Relaxed surfaces of Ga2MgGeN4 (Pmn21)

Miller indices refer to the conventional cell with roughly a = 6.5 Å, b = 5.5 Å, c = 5.2 Å. A slab's termination, or an adsorbate's site, needn't be the most stable one. Unless it was free, the lattice is the bulk crystal's, which may come from another functional.

A (210) slab (24 Ga, 12 Ge, 12 Mg and 48 N atoms), relaxed in r2SCAN+rVV10 with the first 32 atoms held:
96
Lattice="5.1752 0 0 0 12.7625 0 0 0 29.3698" pbc="T T F"
N 0.636 7.204 12.736
Ga 2.583 0.761 12.818
N 0.714 3.843 12.762
Ge 2.58 3.911 12.802
Ga 2.583 7.135 12.83
Mg 2.613 10.345 12.833
N 0.636 0.712 12.924
N 0.526 10.408 12.87
N 3.223 2.392 13.658
Mg 0.026 5.521 13.749
N 3.113 5.459 13.712
Ga 5.171 2.343 13.764
N 3.223 8.663 13.847
Ga 5.171 8.731 13.752
N 3.302 12.023 13.82
Ge 5.168 11.955 13.78
N 0.636 11.946 15.523
Mg 2.613 2.325 15.621
Ga 2.583 5.504 15.606
N 0.714 8.586 15.55
Ge 2.58 8.653 15.59
Ga 2.583 11.878 15.618
N 0.526 2.388 15.658
N 0.636 5.454 15.712
N 3.223 7.135 16.446
Ga 5.171 0.711 16.54
N 3.113 10.201 16.5
Mg 0.026 10.263 16.536
N 3.223 0.643 16.634
Ge 5.168 3.935 16.568
N 3.302 4.003 16.607
Ga 5.171 7.085 16.551
N 0.64 10.495 7.141
Mg 2.554 0.82 7.316
N 0.557 0.914 7.335
N 0.689 7.11 7.253
N 0.639 3.965 7.381
Ga 2.388 10.399 7.519
Ga 2.452 4.017 7.581
Ge 2.389 7.187 7.552
Mg 5.173 8.844 8.033
Ga 0.011 5.588 8.133
N 3.249 5.662 8.055
Ga 0.042 12.01 8.078
Ge 0.031 2.406 8.169
N 3.32 2.502 8.236
N 3.137 8.724 8.151
N 3.259 11.92 8.267
N 0.633 2.474 9.965
N 0.725 11.866 9.991
Ge 2.572 11.938 10.022
Ga 2.565 2.363 10.073
Mg 2.608 5.601 10.118
N 0.512 5.661 10.081
N 0.632 8.73 10.113
Ga 2.566 8.798 10.101
N 3.123 0.711 10.928
Mg 0.035 0.773 10.945
N 3.238 10.42 10.868
Ga 0.002 3.983 10.962
Ge 0.004 7.218 10.98
N 3.309 7.286 11.035
Ga 0.014 10.373 10.958
N 3.225 3.905 11.057
N 0.721 0.56 18.335
N 0.638 3.941 18.313
Ge 2.592 0.629 18.39
Ga 2.589 3.863 18.407
N 0.536 7.135 18.442
Mg 2.622 7.074 18.424
Ga 2.602 10.236 18.412
N 0.651 10.189 18.502
Mg 0.021 2.245 19.252
N 3.099 2.186 19.289
Ga 5.153 5.483 19.297
Ge 5.16 8.671 19.347
Ga 5.154 11.811 19.268
N 3.219 11.878 19.257
N 3.22 5.372 19.405
N 3.313 8.743 19.379
N 0.732 5.344 21.134
N 0.672 8.689 21.103
Ga 2.598 2.258 21.237
Ge 2.619 5.44 21.201
N 0.549 11.885 21.219
N 0.661 2.184 21.315
Ga 2.63 8.599 21.292
Mg 2.585 11.765 21.337
Ge 4.977 0.659 21.818
Ga 5.04 3.829 21.789
Ga 4.976 10.21 21.851
N 3.227 3.881 21.989
N 3.145 6.933 22.035
N 3.277 0.736 22.116
Mg 5.141 7.026 22.053
N 3.228 10.113 22.229
